Relaxed structures from a DFT study of Rh on Ir's site at the intrinsic stacking fault on (111) in Ir (Fm-3m)

They can include metastable forms and reference structures, such as a clean host or a free molecule. Learned potentials proposed many of the starting structures, and made any amorphous part.

A guest at one site (Ir131Rh), relaxed in r2SCAN:
132
Lattice="8.1569 -4.7094 0 0 9.4187 0 0 0 24.4309" pbc="T T T"
Ir 5.438 -3.139 2.216
Ir 1.359 -0.785 2.215
Ir 4.078 -0.785 2.215
Ir 6.797 -0.785 2.216
Ir 0 1.57 2.215
Ir 2.719 1.57 2.215
Ir 5.438 1.57 2.216
Ir 1.359 3.924 2.215
Ir 4.079 3.924 2.216
Ir 6.798 3.925 2.215
Ir 0 6.279 2.216
Ir 2.719 6.279 2.216
Ir 6.797 -3.925 4.435
Ir 2.719 -1.57 4.435
Ir 5.439 -1.57 4.438
Ir 1.359 0.785 4.436
Ir 4.079 0.784 4.435
Ir 6.797 0.785 4.435
Ir 0 3.14 4.435
Ir 2.719 3.14 4.435
Ir 5.437 3.139 4.438
Ir 1.359 5.495 4.438
Ir 4.078 5.494 4.435
Ir 0 7.849 4.435
Ir 4.078 -2.355 6.66
Ir 6.798 -2.355 6.661
Ir 0 0 6.66
Ir 2.719 0 6.66
Ir 5.438 0 6.66
Ir 1.359 2.354 6.66
Ir 4.078 2.355 6.661
Ir 6.798 2.355 6.66
Ir 0 4.709 6.66
Ir 2.719 4.709 6.66
Ir 5.438 4.71 6.66
Ir 1.359 7.064 6.661
Ir 5.439 -3.139 8.876
Ir 8.155 -3.138 8.871
Ir 4.073 -0.782 8.879
Ir 6.797 -0.786 8.876
Ir 2.721 1.571 8.871
Ir 5.437 1.57 8.876
Ir 1.359 3.918 8.879
Ir 4.079 3.924 8.876
Ir 6.803 3.928 8.879
Ir 0.001 6.279 8.876
Ir 2.718 6.279 8.876
Ir 1.359 8.632 8.871
Ir 6.797 -3.925 11.088
Ir 2.72 -1.57 11.088
Ir 5.437 -1.569 11.089
Rh 1.359 0.785 11.085
Ir 4.079 0.785 11.088
Ir 6.797 0.785 11.087
Ir 0 3.14 11.088
Ir 2.719 3.14 11.088
Ir 5.439 3.14 11.089
Ir 1.359 5.493 11.089
Ir 4.078 5.494 11.087
Ir -0.001 7.848 11.088
Ir 5.439 -3.139 13.332
Ir 1.359 -0.784 13.336
Ir 4.074 -0.782 13.328
Ir 6.797 -0.786 13.332
Ir 0 1.569 13.336
Ir 2.718 1.569 13.336
Ir 5.437 1.57 13.332
Ir 1.359 3.919 13.328
Ir 4.079 3.924 13.332
Ir 6.802 3.927 13.328
Ir 0.001 6.279 13.332
Ir 2.718 6.279 13.332
Ir 6.797 -3.924 15.546
Ir 2.719 -1.57 15.546
Ir 5.437 -1.569 15.545
Ir 1.359 0.785 15.54
Ir 4.079 0.785 15.546
Ir 6.797 0.785 15.546
Ir -0.001 3.14 15.546
Ir 2.72 3.14 15.546
Ir 5.439 3.14 15.545
Ir 1.359 5.493 15.545
Ir 4.078 5.494 15.546
Ir 0 7.848 15.546
Ir 4.078 -2.354 17.761
Ir 6.797 -2.355 17.762
Ir 0 0 17.761
Ir 2.719 0 17.761
Ir 5.438 0 17.761
Ir 1.359 2.354 17.761
Ir 4.079 2.355 17.762
Ir 6.798 2.355 17.761
Ir 0 4.709 17.761
Ir 2.719 4.709 17.761
Ir 5.438 4.709 17.761
Ir 1.359 7.064 17.762
Ir 5.438 -3.14 19.986
Ir 1.359 -0.785 19.986
Ir 4.078 -0.785 19.985
Ir 6.798 -0.785 19.986
Ir 0 1.57 19.986
Ir 2.719 1.57 19.986
Ir 5.438 1.57 19.986
Ir 1.359 3.925 19.985
Ir 4.078 3.924 19.986
Ir 6.797 3.924 19.985
Ir 0 6.279 19.986
Ir 2.719 6.279 19.986
Ir 6.797 -3.925 22.206
Ir 2.719 -1.57 22.206
Ir 5.438 -1.57 22.206
Ir 1.359 0.785 22.206
Ir 4.079 0.785 22.206
Ir 6.797 0.785 22.206
Ir 0 3.14 22.206
Ir 2.719 3.14 22.206
Ir 5.438 3.14 22.206
Ir 1.359 5.494 22.206
Ir 4.078 5.494 22.206
Ir 0 7.849 22.206
Ir 4.078 -2.355 24.426
Ir 6.797 -2.355 24.427
Ir 0 0 24.425
Ir 2.719 0 24.425
Ir 5.438 0 24.426
Ir 1.359 2.355 24.425
Ir 4.078 2.355 24.427
Ir 6.797 2.355 24.426
Ir 0 4.709 24.426
Ir 2.719 4.709 24.426
Ir 5.438 4.709 24.426
Ir 1.359 7.064 24.427

A guest at one site (Ir131Rh), relaxed in r2SCAN:
132
Lattice="8.1569 -4.7094 0 0 9.4187 0 0 0 24.4309" pbc="T T T"
Ir 5.438 -3.14 2.216
Ir 1.359 -0.785 2.215
Ir 4.079 -0.785 2.215
Ir 6.798 -0.785 2.218
Ir 0 1.569 2.215
Ir 2.719 1.57 2.216
Ir 5.438 1.569 2.215
Ir 1.36 3.925 2.215
Ir 4.078 3.925 2.215
Ir 6.797 3.924 2.218
Ir 0 6.279 2.216
Ir 2.719 6.28 2.218
Ir 6.798 -3.924 4.436
Ir 2.719 -1.569 4.438
Ir 5.438 -1.57 4.436
Ir 1.36 0.785 4.435
Ir 4.078 0.785 4.435
Ir 6.797 0.785 4.436
Ir 0.001 3.139 4.438
Ir 2.719 3.139 4.435
Ir 5.437 3.139 4.438
Ir 1.359 5.494 4.436
Ir 4.078 5.494 4.436
Ir 0 7.849 4.436
Ir 4.078 -2.355 6.66
Ir 6.798 -2.354 6.66
Ir 0.004 0.002 6.663
Ir 2.719 -0.002 6.656
Ir 5.434 0.002 6.663
Ir 1.358 2.356 6.656
Ir 4.08 2.356 6.656
Ir 6.797 2.355 6.66
Ir 0 4.709 6.66
Ir 2.719 4.704 6.663
Ir 5.438 4.709 6.66
Ir 1.36 7.064 6.66
Ir 5.438 -3.14 8.874
Ir 8.156 -3.14 8.875
Ir 4.079 -0.786 8.875
Ir 6.797 -0.785 8.875
Rh 2.719 1.57 8.87
Ir 5.439 1.57 8.875
Ir 1.359 3.925 8.875
Ir 4.079 3.925 8.875
Ir 6.798 3.925 8.875
Ir 0 6.279 8.874
Ir 2.719 6.279 8.875
Ir 1.359 8.633 8.875
Ir 6.798 -3.925 11.088
Ir 2.719 -1.566 11.082
Ir 5.438 -1.569 11.088
Ir 1.362 0.787 11.09
Ir 4.076 0.787 11.09
Ir 6.797 0.784 11.088
Ir 0.003 3.138 11.082
Ir 2.719 3.136 11.09
Ir 5.434 3.138 11.082
Ir 1.36 5.494 11.088
Ir 4.078 5.494 11.088
Ir 0 7.85 11.088
Ir 5.438 -3.14 13.333
Ir 1.359 -0.785 13.332
Ir 4.079 -0.785 13.332
Ir 6.797 -0.785 13.332
Ir 0 1.57 13.332
Ir 2.719 1.57 13.33
Ir 5.438 1.57 13.332
Ir 1.36 3.925 13.332
Ir 4.078 3.925 13.332
Ir 6.797 3.924 13.332
Ir 0 6.279 13.333
Ir 2.719 6.279 13.332
Ir 6.797 -3.924 15.547
Ir 2.719 -1.57 15.545
Ir 5.438 -1.57 15.547
Ir 1.36 0.785 15.547
Ir 4.078 0.785 15.547
Ir 6.798 0.785 15.547
Ir 0 3.14 15.545
Ir 2.719 3.139 15.547
Ir 5.438 3.14 15.545
Ir 1.359 5.494 15.547
Ir 4.079 5.494 15.547
Ir 0 7.849 15.547
Ir 4.078 -2.354 17.762
Ir 6.798 -2.355 17.762
Ir 0 0 17.762
Ir 2.719 0 17.762
Ir 5.438 0 17.762
Ir 1.36 2.355 17.762
Ir 4.078 2.355 17.762
Ir 6.797 2.355 17.762
Ir 0 4.709 17.762
Ir 2.719 4.709 17.762
Ir 5.438 4.709 17.762
Ir 1.36 7.064 17.762
Ir 5.438 -3.14 19.986
Ir 1.359 -0.785 19.986
Ir 4.078 -0.785 19.986
Ir 6.797 -0.785 19.986
Ir 0 1.57 19.986
Ir 2.719 1.57 19.987
Ir 5.438 1.57 19.986
Ir 1.359 3.925 19.986
Ir 4.079 3.925 19.986
Ir 6.798 3.925 19.986
Ir 0 6.279 19.986
Ir 2.719 6.279 19.986
Ir 6.797 -3.924 22.206
Ir 2.719 -1.57 22.206
Ir 5.438 -1.57 22.206
Ir 1.36 0.785 22.206
Ir 4.078 0.785 22.206
Ir 6.797 0.785 22.206
Ir 0 3.14 22.206
Ir 2.719 3.14 22.206
Ir 5.438 3.14 22.206
Ir 1.359 5.494 22.206
Ir 4.078 5.494 22.206
Ir 0 7.849 22.206
Ir 4.078 -2.355 24.427
Ir 6.797 -2.355 24.427
Ir 0 0 24.425
Ir 2.719 0 24.426
Ir 5.438 0 24.425
Ir 1.359 2.355 24.426
Ir 4.079 2.355 24.426
Ir 6.797 2.355 24.427
Ir 0 4.709 24.427
Ir 2.719 4.709 24.425
Ir 5.438 4.709 24.427
Ir 1.36 7.064 24.427

A guest at one site (Ir131Rh), relaxed in r2SCAN:
132
Lattice="8.1569 -4.7094 0 0 9.4187 0 0 0 24.4309" pbc="T T T"
Ir 5.439 -3.14 2.218
Ir 1.359 -0.785 2.216
Ir 4.078 -0.785 2.216
Ir 6.797 -0.785 2.216
Ir 0 1.57 2.216
Ir 2.718 1.569 2.218
Ir 5.438 1.57 2.216
Ir 1.36 3.924 2.216
Ir 4.079 3.925 2.216
Ir 6.798 3.925 2.216
Ir 0 6.28 2.218
Ir 2.718 6.279 2.216
Ir 6.796 -3.924 4.433
Ir 2.715 -1.567 4.439
Ir 5.438 -1.57 4.435
Ir 1.361 0.786 4.433
Ir 4.078 0.785 4.435
Ir 6.798 0.785 4.435
Ir 0 3.135 4.439
Ir 2.719 3.139 4.435
Ir 5.442 3.142 4.439
Ir 1.359 5.494 4.435
Ir 4.079 5.495 4.435
Ir 0 7.848 4.433
Ir 4.078 -2.355 6.659
Ir 6.797 -2.354 6.659
Rh 0 0 6.659
Ir 2.72 0 6.659
Ir 5.438 0 6.659
Ir 1.36 2.356 6.659
Ir 4.078 2.355 6.659
Ir 6.797 2.354 6.659
Ir 0 4.709 6.659
Ir 2.719 4.709 6.659
Ir 5.437 4.709 6.659
Ir 1.36 7.063 6.659
Ir 5.442 -3.142 8.87
Ir 1.361 -0.786 8.876
Ir 4.078 -0.786 8.873
Ir 6.798 -0.785 8.873
Ir 0 1.571 8.876
Ir 2.715 1.568 8.87
Ir 5.437 1.571 8.873
Ir 1.359 3.924 8.873
Ir 4.079 3.924 8.873
Ir 6.796 3.924 8.876
Ir 0 6.284 8.87
Ir 2.719 6.28 8.873
Ir 6.797 -3.924 11.088
Ir 2.717 -1.569 11.085
Ir 5.438 -1.57 11.087
Ir 1.36 0.785 11.088
Ir 4.078 0.785 11.087
Ir 6.797 0.785 11.087
Ir 0 3.138 11.085
Ir 2.719 3.139 11.087
Ir 5.44 3.141 11.085
Ir 1.36 5.494 11.087
Ir 4.079 5.494 11.087
Ir 0 7.848 11.088
Ir 5.438 -3.139 13.333
Ir 1.36 -0.785 13.334
Ir 4.078 -0.785 13.332
Ir 6.798 -0.785 13.332
Ir 0 1.57 13.334
Ir 2.719 1.57 13.333
Ir 5.438 1.57 13.332
Ir 1.359 3.924 13.332
Ir 4.079 3.924 13.332
Ir 6.797 3.924 13.334
Ir 0 6.279 13.333
Ir 2.719 6.279 13.332
Ir 6.797 -3.924 15.547
Ir 2.719 -1.57 15.547
Ir 5.438 -1.57 15.546
Ir 1.36 0.785 15.547
Ir 4.078 0.785 15.546
Ir 6.797 0.785 15.546
Ir 0 3.14 15.547
Ir 2.719 3.14 15.546
Ir 5.438 3.14 15.547
Ir 1.36 5.495 15.546
Ir 4.079 5.494 15.546
Ir 0 7.849 15.547
Ir 4.078 -2.355 17.762
Ir 6.797 -2.355 17.762
Ir 0 0 17.763
Ir 2.719 0 17.762
Ir 5.438 0 17.762
Ir 1.36 2.355 17.762
Ir 4.079 2.355 17.762
Ir 6.797 2.354 17.762
Ir 0 4.709 17.762
Ir 2.719 4.709 17.762
Ir 5.438 4.709 17.762
Ir 1.36 7.064 17.762
Ir 5.438 -3.14 19.987
Ir 1.359 -0.785 19.986
Ir 4.078 -0.785 19.987
Ir 6.797 -0.785 19.987
Ir 0 1.57 19.986
Ir 2.719 1.57 19.987
Ir 5.438 1.57 19.987
Ir 1.36 3.925 19.987
Ir 4.078 3.924 19.987
Ir 6.797 3.924 19.986
Ir 0 6.279 19.987
Ir 2.719 6.279 19.987
Ir 6.797 -3.924 22.207
Ir 2.719 -1.57 22.205
Ir 5.438 -1.57 22.207
Ir 1.359 0.785 22.207
Ir 4.078 0.785 22.207
Ir 6.797 0.785 22.207
Ir 0 3.139 22.205
Ir 2.719 3.14 22.207
Ir 5.438 3.14 22.205
Ir 1.36 5.494 22.207
Ir 4.078 5.494 22.207
Ir 0 7.849 22.207
Ir 4.079 -2.355 24.428
Ir 6.797 -2.354 24.426
Ir 0 0 24.427
Ir 2.719 0 24.426
Ir 5.438 0 24.427
Ir 1.359 2.355 24.426
Ir 4.078 2.354 24.428
Ir 6.797 2.355 24.426
Ir 0 4.71 24.428
Ir 2.719 4.709 24.427
Ir 5.438 4.709 24.426
Ir 1.36 7.064 24.426

A guest at one site (Ir131Rh), relaxed in r2SCAN:
132
Lattice="8.1569 -4.7094 0 0 9.4187 0 0 0 24.4309" pbc="T T T"
Ir 0.004 0.002 -0.001
Ir 5.434 0.002 -0.001
Ir 2.719 4.705 -0.001
Ir 5.438 -3.14 2.215
Ir 8.156 -3.14 2.215
Ir 4.079 -0.786 2.215
Ir 6.797 -0.785 2.215
Rh 2.719 1.57 2.215
Ir 5.439 1.57 2.215
Ir 1.359 3.926 2.215
Ir 4.079 3.926 2.215
Ir 6.797 3.924 2.215
Ir 0 6.279 2.215
Ir 2.719 6.279 2.215
Ir 1.359 8.633 2.215
Ir 6.798 -3.925 4.434
Ir 2.719 -1.565 4.431
Ir 5.438 -1.569 4.434
Ir 1.358 0.784 4.437
Ir 4.08 0.784 4.437
Ir 6.797 0.784 4.434
Ir 0.004 3.137 4.431
Ir 2.719 3.141 4.437
Ir 5.434 3.137 4.431
Ir 1.36 5.494 4.434
Ir 4.078 5.494 4.434
Ir 0 7.85 4.434
Ir 4.079 -2.354 6.658
Ir 6.798 -2.355 6.658
Ir 0.001 0.001 6.656
Ir 2.719 0 6.659
Ir 5.437 0.001 6.656
Ir 1.359 2.355 6.659
Ir 4.078 2.355 6.659
Ir 6.797 2.354 6.658
Ir 0.001 4.709 6.658
Ir 2.719 4.708 6.656
Ir 5.437 4.709 6.658
Ir 1.359 7.065 6.658
Ir 5.438 -3.14 8.873
Ir 1.36 -0.785 8.874
Ir 4.078 -0.785 8.874
Ir 6.796 -0.784 8.871
Ir 0 1.57 8.874
Ir 2.719 1.57 8.873
Ir 5.438 1.57 8.874
Ir 1.359 3.925 8.874
Ir 4.079 3.925 8.874
Ir 6.798 3.925 8.871
Ir 0 6.279 8.873
Ir 2.719 6.278 8.871
Ir 6.797 -3.924 11.087
Ir 2.719 -1.569 11.088
Ir 5.438 -1.57 11.087
Ir 1.359 0.785 11.087
Ir 4.078 0.785 11.087
Ir 6.797 0.785 11.087
Ir 0 3.139 11.088
Ir 2.719 3.14 11.087
Ir 5.437 3.139 11.088
Ir 1.359 5.494 11.087
Ir 4.079 5.494 11.087
Ir 0 7.849 11.087
Ir 5.438 -3.14 13.333
Ir 1.359 -0.785 13.334
Ir 4.079 -0.785 13.334
Ir 6.797 -0.785 13.333
Ir 0 1.57 13.334
Ir 2.719 1.57 13.334
Ir 5.438 1.57 13.334
Ir 1.359 3.925 13.334
Ir 4.078 3.925 13.334
Ir 6.797 3.924 13.333
Ir 0 6.279 13.333
Ir 2.719 6.279 13.333
Ir 6.797 -3.925 15.548
Ir 2.719 -1.57 15.547
Ir 5.438 -1.57 15.548
Ir 1.36 0.785 15.547
Ir 4.078 0.785 15.547
Ir 6.798 0.785 15.548
Ir 0 3.14 15.547
Ir 2.719 3.139 15.547
Ir 5.438 3.14 15.547
Ir 1.36 5.494 15.548
Ir 4.078 5.494 15.548
Ir 0 7.849 15.548
Ir 4.078 -2.355 17.763
Ir 6.797 -2.355 17.763
Ir 0.001 0 17.762
Ir 2.719 0 17.763
Ir 5.437 0 17.762
Ir 1.359 2.355 17.763
Ir 4.079 2.355 17.763
Ir 6.797 2.355 17.763
Ir 0 4.709 17.763
Ir 2.719 4.709 17.762
Ir 5.438 4.709 17.763
Ir 1.359 7.064 17.763
Ir 5.438 -3.14 19.987
Ir 1.359 -0.785 19.986
Ir 4.079 -0.785 19.986
Ir 6.798 -0.785 19.989
Ir 0 1.57 19.986
Ir 2.719 1.57 19.987
Ir 5.438 1.57 19.986
Ir 1.36 3.925 19.986
Ir 4.078 3.925 19.986
Ir 6.797 3.924 19.989
Ir 0 6.279 19.987
Ir 2.719 6.28 19.989
Ir 6.798 -3.924 22.207
Ir 2.719 -1.569 22.209
Ir 5.437 -1.57 22.207
Ir 1.359 0.785 22.207
Ir 4.078 0.785 22.207
Ir 6.797 0.785 22.207
Ir 0.001 3.139 22.209
Ir 2.719 3.14 22.207
Ir 5.437 3.139 22.209
Ir 1.359 5.494 22.207
Ir 4.079 5.494 22.207
Ir 0.001 7.849 22.207
Ir 4.078 -2.355 24.427
Ir 6.798 -2.354 24.427
Ir 2.719 -0.001 24.424
Ir 1.358 2.355 24.424
Ir 4.08 2.355 24.424
Ir 6.797 2.355 24.427
Ir 0 4.709 24.427
Ir 5.438 4.709 24.427
Ir 1.36 7.064 24.427

A guest at one site (Ir131Rh), relaxed in r2SCAN:
132
Lattice="8.1569 -4.7094 0 0 9.4187 0 0 0 24.4309" pbc="T T T"
Ir 5.442 -3.142 2.211
Ir 1.36 -0.785 2.217
Ir 4.078 -0.785 2.215
Ir 6.798 -0.785 2.215
Ir 0 1.571 2.217
Ir 2.715 1.567 2.211
Ir 5.438 1.57 2.215
Ir 1.359 3.924 2.215
Ir 4.079 3.924 2.215
Ir 6.796 3.924 2.217
Ir 0 6.284 2.211
Ir 2.719 6.28 2.215
Ir 6.797 -3.924 4.435
Ir 2.718 -1.569 4.432
Ir 5.438 -1.57 4.434
Ir 1.36 0.785 4.435
Ir 4.078 0.784 4.434
Ir 6.797 0.785 4.434
Ir 0 3.138 4.432
Ir 2.718 3.139 4.434
Ir 5.439 3.14 4.432
Ir 1.36 5.495 4.434
Ir 4.079 5.494 4.434
Ir 0 7.849 4.435
Ir 4.078 -2.354 6.656
Ir 6.797 -2.355 6.659
Ir 0 0 6.658
Ir 2.719 0 6.659
Ir 5.438 0 6.658
Ir 1.36 2.355 6.659
Ir 4.079 2.355 6.656
Ir 6.797 2.354 6.659
Ir 0 4.708 6.656
Ir 2.719 4.709 6.658
Ir 5.438 4.71 6.659
Ir 1.359 7.064 6.659
Ir 5.438 -3.14 8.874
Ir 1.36 -0.785 8.874
Ir 4.078 -0.785 8.873
Ir 6.797 -0.785 8.873
Ir 0 1.57 8.874
Ir 2.719 1.57 8.874
Ir 5.438 1.57 8.873
Ir 1.359 3.925 8.873
Ir 4.078 3.924 8.873
Ir 6.797 3.924 8.874
Ir 0 6.28 8.874
Ir 2.719 6.279 8.873
Ir 6.797 -3.924 11.088
Ir 2.719 -1.57 11.087
Ir 5.438 -1.57 11.087
Ir 1.36 0.785 11.088
Ir 4.079 0.785 11.087
Ir 6.797 0.785 11.087
Ir 0 3.14 11.087
Ir 2.719 3.14 11.087
Ir 5.438 3.14 11.087
Ir 1.36 5.494 11.087
Ir 4.078 5.494 11.087
Ir 0 7.849 11.088
Ir 5.438 -3.14 13.334
Ir 1.36 -0.785 13.333
Ir 4.079 -0.785 13.334
Ir 6.797 -0.785 13.334
Ir 0 1.57 13.333
Ir 2.719 1.57 13.334
Ir 5.438 1.57 13.334
Ir 1.36 3.924 13.334
Ir 4.078 3.925 13.334
Ir 6.797 3.924 13.333
Ir 0 6.279 13.334
Ir 2.719 6.279 13.334
Ir 6.797 -3.924 15.548
Ir 2.719 -1.57 15.547
Ir 5.438 -1.57 15.548
Ir 1.36 0.785 15.548
Ir 4.078 0.785 15.548
Ir 6.797 0.785 15.548
Ir 0 3.139 15.547
Ir 2.719 3.14 15.548
Ir 5.438 3.14 15.547
Ir 1.359 5.494 15.548
Ir 4.078 5.494 15.548
Ir 0 7.849 15.548
Ir 4.079 -2.355 17.765
Ir 6.797 -2.354 17.762
Ir 0 0 17.763
Ir 2.719 0 17.762
Ir 5.438 0 17.763
Ir 1.359 2.355 17.762
Ir 4.078 2.354 17.765
Ir 6.797 2.355 17.762
Ir 0 4.71 17.765
Ir 2.719 4.709 17.763
Ir 5.438 4.709 17.762
Ir 1.36 7.064 17.762
Ir 5.439 -3.14 19.989
Ir 1.36 -0.785 19.987
Ir 4.078 -0.784 19.987
Ir 6.797 -0.785 19.987
Ir 0 1.57 19.987
Ir 2.718 1.569 19.989
Ir 5.438 1.57 19.987
Ir 1.36 3.924 19.987
Ir 4.079 3.925 19.987
Ir 6.797 3.924 19.987
Ir 0 6.28 19.989
Ir 2.718 6.279 19.987
Ir 6.796 -3.924 22.204
Ir 2.715 -1.567 22.21
Ir 5.438 -1.57 22.207
Ir 1.36 0.785 22.204
Ir 4.078 0.785 22.207
Ir 6.798 0.785 22.207
Ir 0 3.135 22.21
Ir 2.719 3.139 22.207
Ir 5.442 3.142 22.21
Ir 1.359 5.494 22.207
Ir 4.079 5.495 22.207
Ir 0 7.848 22.204
Ir 4.078 -2.355 24.426
Ir 6.797 -2.354 24.426
Rh 0 0 24.426
Ir 2.72 0 24.426
Ir 5.438 0 24.426
Ir 1.36 2.356 24.426
Ir 4.078 2.355 24.426
Ir 6.797 2.354 24.426
Ir 0 4.709 24.426
Ir 2.719 4.709 24.426
Ir 5.437 4.709 24.426
Ir 1.36 7.063 24.426
